Relaxed structures: Fm-3m RbH(100) on C2/m Sb2AsS2(20-1)

8 cells of RbH(100) on 3 of Sb2AsS2(20-1), with [010] along [010]; the film is strained by −0.8% and −4.1% in the plane and +0.5% along its normal. The learned potential PET-MAD placed the film on the substrate, for up to three pairs of terminations. DFT then relaxed up to 6 Å on each side of the interface, with the rest of the substrate held and the rest of the film rigid, and the same atoms of each slab alone.

The interface (30 As, 56 H, 56 Rb, 60 S and 60 Sb atoms), relaxed in r2SCAN+rVV10:
262
Lattice="-11.8304 0 0 -5.9152 -11.4368 0 0 0 60.48" pbc="T T F"
Sb -15.78 -8.2 7.388
Sb -11.836 -8.2 7.388
Sb -7.893 -8.2 7.388
S -13.802 -11.092 7.567
S -9.858 -11.092 7.567
S -5.915 -11.092 7.567
As -13.808 -6.39 7.585
As -9.865 -6.39 7.585
As -5.921 -6.39 7.585
Sb -9.858 -1.645 7.583
Sb -5.914 -1.645 7.583
Sb -1.971 -1.645 7.583
S -11.83 -3.494 7.825
S -7.887 -3.494 7.825
S -3.943 -3.494 7.825
S -15.773 -8.929 9.74
S -11.83 -8.929 9.74
S -7.886 -8.929 9.74
Sb -13.802 -10.781 9.979
Sb -9.859 -10.781 9.979
Sb -5.915 -10.781 9.979
As -13.808 -6.025 9.98
As -9.864 -6.025 9.98
As -5.921 -6.025 9.98
S -9.855 -1.34 10.004
S -5.912 -1.34 10.004
S -1.968 -1.34 10.004
Sb -11.836 -4.206 10.206
Sb -7.892 -4.206 10.206
Sb -3.949 -4.206 10.206
Sb -13.802 -8.101 12.76
Sb -9.859 -8.101 12.76
Sb -5.915 -8.101 12.76
S -15.774 -10.997 12.999
S -11.83 -10.997 12.999
S -7.887 -10.997 12.999
As -11.83 -6.279 13.01
As -7.887 -6.279 13.01
As -3.944 -6.279 13.01
Sb -11.83 -1.567 13.017
Sb -7.887 -1.567 13.017
Sb -3.943 -1.567 13.017
S -9.859 -3.412 13.277
S -5.915 -3.412 13.277
S -1.972 -3.412 13.277
S -13.802 -8.813 15.159
S -9.859 -8.813 15.159
S -5.915 -8.813 15.159
Sb -15.774 -10.658 15.419
Sb -11.83 -10.658 15.419
Sb -7.887 -10.658 15.419
As -11.83 -5.946 15.426
As -7.887 -5.946 15.426
As -3.943 -5.946 15.426
S -11.83 -1.228 15.437
S -7.887 -1.228 15.437
S -3.943 -1.228 15.437
Sb -13.802 -4.123 15.676
Sb -9.859 -4.123 15.676
Sb -5.915 -4.123 15.676
Sb -15.774 -7.989 18.194
Sb -11.83 -7.989 18.194
Sb -7.887 -7.989 18.194
S -13.802 -10.884 18.434
S -9.859 -10.884 18.434
S -5.915 -10.884 18.434
As -13.802 -6.167 18.445
As -9.859 -6.167 18.445
As -5.915 -6.167 18.445
Sb -9.859 -1.454 18.451
Sb -5.915 -1.454 18.451
Sb -1.972 -1.454 18.451
S -11.83 -3.299 18.711
S -7.887 -3.299 18.711
S -3.943 -3.299 18.711
S -15.774 -8.7 20.594
S -11.83 -8.7 20.594
S -7.887 -8.7 20.594
Sb -13.802 -10.545 20.854
Sb -9.859 -10.545 20.854
Sb -5.915 -10.545 20.854
As -13.802 -5.833 20.86
As -9.859 -5.833 20.86
As -5.915 -5.833 20.86
S -9.859 -1.115 20.871
S -5.915 -1.115 20.871
S -1.972 -1.115 20.871
Sb -11.83 -4.011 21.111
Sb -7.887 -4.011 21.111
Sb -3.943 -4.011 21.111
Sb -13.802 -7.876 23.629
Sb -9.859 -7.876 23.629
Sb -5.915 -7.876 23.629
S -15.774 -10.772 23.868
S -11.83 -10.772 23.868
S -7.887 -10.772 23.868
As -11.83 -6.054 23.879
As -7.887 -6.054 23.879
As -3.943 -6.054 23.879
Sb -11.83 -1.342 23.886
Sb -7.887 -1.342 23.886
Sb -3.943 -1.342 23.886
S -9.859 -3.187 24.146
S -5.915 -3.187 24.146
S -1.972 -3.187 24.146
S -13.802 -8.588 26.028
S -9.859 -8.588 26.028
S -5.915 -8.588 26.028
Sb -15.774 -10.433 26.288
Sb -11.83 -10.433 26.288
Sb -7.887 -10.433 26.288
As -11.83 -5.721 26.295
As -7.887 -5.721 26.295
As -3.943 -5.721 26.295
S -11.83 -1.003 26.306
S -7.887 -1.003 26.306
S -3.943 -1.003 26.306
Sb -13.802 -3.898 26.545
Sb -9.859 -3.898 26.545
Sb -5.915 -3.898 26.545
Sb -11.834 -7.761 29.101
Sb -15.759 -7.739 29.101
Sb -7.866 -7.721 29.07
S -9.86 -10.694 29.283
S -13.859 -10.648 29.311
S -5.85 -10.639 29.283
As -9.862 -5.942 29.325
Sb -5.827 -1.352 29.329
Sb -2.1 -1.338 29.298
Sb -9.842 -1.119 29.311
As -13.798 -5.925 29.395
As -5.884 -5.911 29.413
S -11.863 -3.097 29.54
S -3.945 -3.071 29.483
S -7.838 -3.115 29.589
S -7.887 -8.509 31.448
S -15.781 -8.483 31.491
S -11.831 -8.513 31.474
Sb -13.848 -10.36 31.715
Sb -9.88 -10.438 31.708
Sb -5.955 -10.313 31.665
As -9.866 -5.606 31.733
S -9.859 -0.89 31.74
S -1.975 -0.902 31.733
As -5.978 -5.78 31.845
As -13.696 -5.736 31.817
S -5.898 -0.93 31.764
Sb -11.825 -3.759 31.872
Sb -7.878 -3.826 31.931
Sb -3.927 -4.094 32.324
H -3.83 -4.86 33.999
Rb -9.263 -7.65 34.621
Rb -15.215 -7.719 34.719
Rb -9.307 -1.914 34.93
Rb -3.37 -1.713 34.92
H -15.2 -10.507 34.98
H -9.274 -10.434 35.022
Rb -12.221 -10.527 35.103
H -9.287 -4.785 35.1
Rb -6.336 -10.554 35.274
H -12.306 -7.671 35.278
H -6.286 -7.672 35.272
Rb -12.092 -4.889 35.267
Rb -6.494 -4.827 35.297
H -12.332 -2.037 35.34
H -6.265 -1.993 35.329
H -15.201 -7.564 38.007
H -3.366 -1.929 38.026
Rb -15.179 -10.455 38.05
H -12.237 -10.502 38.102
Rb -9.292 -10.457 38.08
Rb -12.223 -7.667 38.137
Rb -6.34 -7.655 38.147
H -9.279 -7.611 38.104
H -12.282 -4.791 38.128
Rb -9.285 -4.776 38.134
H -9.29 -1.903 38.069
H -6.319 -10.505 38.154
H -6.289 -4.778 38.152
Rb -12.23 -1.917 38.186
Rb -6.34 -1.897 38.169
Rb -3.373 -4.757 38.258
H -15.197 -10.486 41.124
Rb -12.24 -10.486 41.124
H -9.282 -10.486 41.124
Rb -6.325 -10.486 41.124
Rb -15.197 -7.626 41.124
H -12.24 -7.626 41.124
Rb -9.282 -7.626 41.124
H -6.325 -7.626 41.124
Rb -12.24 -4.767 41.124
H -9.282 -4.767 41.124
Rb -6.325 -4.767 41.124
H -3.367 -4.767 41.124
H -12.24 -1.908 41.124
Rb -9.282 -1.908 41.124
H -6.325 -1.908 41.124
Rb -3.367 -1.908 41.124
Rb -15.197 -10.486 44.12
H -12.24 -10.486 44.12
Rb -9.282 -10.486 44.12
H -6.325 -10.486 44.12
H -15.197 -7.626 44.12
Rb -12.24 -7.626 44.12
H -9.282 -7.626 44.12
Rb -6.325 -7.626 44.12
H -12.24 -4.767 44.12
Rb -9.282 -4.767 44.12
H -6.325 -4.767 44.12
Rb -3.367 -4.767 44.12
Rb -12.24 -1.908 44.12
H -9.282 -1.908 44.12
Rb -6.325 -1.908 44.12
H -3.367 -1.908 44.12
H -15.197 -10.486 47.116
Rb -12.24 -10.486 47.116
H -9.282 -10.486 47.116
Rb -6.325 -10.486 47.116
Rb -15.197 -7.626 47.116
H -12.24 -7.626 47.116
Rb -9.282 -7.626 47.116
H -6.325 -7.626 47.116
Rb -12.24 -4.767 47.116
H -9.282 -4.767 47.116
Rb -6.325 -4.767 47.116
H -3.367 -4.767 47.116
H -12.24 -1.908 47.116
Rb -9.282 -1.908 47.116
H -6.325 -1.908 47.116
Rb -3.367 -1.908 47.116
Rb -15.187 -10.478 50.109
H -12.241 -10.483 50.123
Rb -9.272 -10.478 50.109
H -6.326 -10.483 50.123
H -15.199 -7.624 50.123
Rb -12.229 -7.619 50.109
H -9.284 -7.624 50.123
Rb -6.314 -7.619 50.109
H -12.241 -4.765 50.123
Rb -9.272 -4.76 50.109
H -6.326 -4.765 50.123
Rb -3.357 -4.76 50.109
Rb -12.229 -1.9 50.109
H -9.284 -1.906 50.123
Rb -6.314 -1.9 50.109
H -3.369 -1.906 50.123
H -15.205 -10.493 53.024
H -9.29 -10.493 53.024
H -12.247 -7.633 53.024
H -6.332 -7.633 53.024
H -9.29 -4.774 53.024
H -3.374 -4.774 53.024
H -12.247 -1.915 53.024
H -6.332 -1.915 53.024
Rb -12.242 -10.488 53.106
Rb -6.327 -10.488 53.106
Rb -15.199 -7.629 53.106
Rb -9.284 -7.629 53.106
Rb -12.242 -4.77 53.106
Rb -6.326 -4.77 53.106
Rb -9.284 -1.911 53.106
Rb -3.369 -1.911 53.106

The strained slab of Fm-3m RbH(100) alone (56 H and 56 Rb atoms), relaxed in r2SCAN+rVV10:
112
Lattice="-11.8304 0 0 -5.9152 -11.4368 0 0 0 32" pbc="T T F"
Rb -15.188 -7.62 7.021
Rb -9.277 -7.626 7.026
Rb -12.234 -4.755 7.049
Rb -6.3 -4.759 7.044
Rb -9.27 -1.896 7.003
Rb -3.358 -1.904 7.005
H -15.195 -10.479 7.118
Rb -12.235 -10.471 7.062
H -9.281 -10.483 7.125
Rb -6.311 -10.468 7.052
H -12.233 -7.622 7.123
H -6.324 -7.618 7.121
H -9.277 -4.765 7.115
H -3.362 -4.762 7.114
H -12.235 -1.896 7.117
H -6.321 -1.903 7.113
Rb -15.181 -10.473 10.046
H -12.228 -10.47 10.025
Rb -9.262 -10.471 10.042
H -6.31 -10.469 10.024
H -15.184 -7.616 10.01
Rb -12.221 -7.607 10.03
H -9.269 -7.614 10.022
Rb -6.303 -7.608 10.031
H -12.224 -4.751 10.023
Rb -9.259 -4.75 10.032
H -6.307 -4.752 10.018
Rb -3.345 -4.753 10.04
Rb -12.22 -1.89 10.035
H -9.267 -1.894 10.008
Rb -6.304 -1.891 10.033
H -3.353 -1.896 10.006
H -15.174 -10.47 13.014
Rb -12.216 -10.47 13.014
H -9.258 -10.47 13.014
Rb -6.301 -10.47 13.014
Rb -15.174 -7.61 13.014
H -12.216 -7.61 13.014
Rb -9.258 -7.61 13.014
H -6.301 -7.61 13.014
Rb -12.216 -4.751 13.014
H -9.258 -4.751 13.014
Rb -6.301 -4.751 13.014
H -3.343 -4.751 13.014
H -12.216 -1.892 13.014
Rb -9.258 -1.892 13.014
H -6.301 -1.892 13.014
Rb -3.343 -1.892 13.014
Rb -15.174 -10.47 16.01
H -12.216 -10.47 16.01
Rb -9.258 -10.47 16.01
H -6.301 -10.47 16.01
H -15.174 -7.61 16.01
Rb -12.216 -7.61 16.01
H -9.258 -7.61 16.01
Rb -6.301 -7.61 16.01
H -12.216 -4.751 16.01
Rb -9.258 -4.751 16.01
H -6.301 -4.751 16.01
Rb -3.343 -4.751 16.01
Rb -12.216 -1.892 16.01
H -9.258 -1.892 16.01
Rb -6.301 -1.892 16.01
H -3.343 -1.892 16.01
H -15.174 -10.47 19.006
Rb -12.216 -10.47 19.006
H -9.258 -10.47 19.006
Rb -6.301 -10.47 19.006
Rb -15.174 -7.61 19.006
H -12.216 -7.61 19.006
Rb -9.258 -7.61 19.006
H -6.301 -7.61 19.006
Rb -12.216 -4.751 19.006
H -9.258 -4.751 19.006
Rb -6.301 -4.751 19.006
H -3.343 -4.751 19.006
H -12.216 -1.892 19.006
Rb -9.258 -1.892 19.006
H -6.301 -1.892 19.006
Rb -3.343 -1.892 19.006
Rb -15.163 -10.462 21.999
H -12.217 -10.467 22.013
Rb -9.248 -10.462 21.999
H -6.302 -10.467 22.013
H -15.175 -7.608 22.013
Rb -12.205 -7.603 21.999
H -9.26 -7.608 22.013
Rb -6.29 -7.603 21.999
H -12.217 -4.749 22.013
Rb -9.248 -4.744 21.999
H -6.302 -4.749 22.013
Rb -3.333 -4.744 21.999
Rb -12.206 -1.884 21.999
H -9.26 -1.89 22.013
Rb -6.29 -1.884 21.999
H -3.345 -1.89 22.013
H -15.181 -10.477 24.915
H -9.266 -10.477 24.915
H -12.223 -7.617 24.915
H -6.308 -7.617 24.915
H -9.266 -4.758 24.915
H -3.35 -4.758 24.915
H -12.223 -1.899 24.915
H -6.308 -1.899 24.915
Rb -12.218 -10.472 24.997
Rb -6.303 -10.472 24.997
Rb -15.175 -7.613 24.997
Rb -9.26 -7.613 24.997
Rb -12.218 -4.754 24.997
Rb -6.303 -4.754 24.997
Rb -9.26 -1.895 24.997
Rb -3.345 -1.895 24.997
